Relaxed crystal structures

Lu2Si2O7 (P43212), relaxed in r2SCAN:
{"group": "P4_32_12", "cell": {"a": 6.556, "c": 11.953}, "sites": [["Lu", "8b", 0.1247, 0.3523, 0.3841], ["Si", "8b", 0.0987, 0.1528, 0.8721], ["O", "4a", 0.185, 0.185, 0], ["O", "8b", 0.0286, 0.0684, 0.6248], ["O", "8b", 0.0535, 0.6649, 0.3238], ["O", "8b", 0.1385, 0.3058, 0.2017]]}
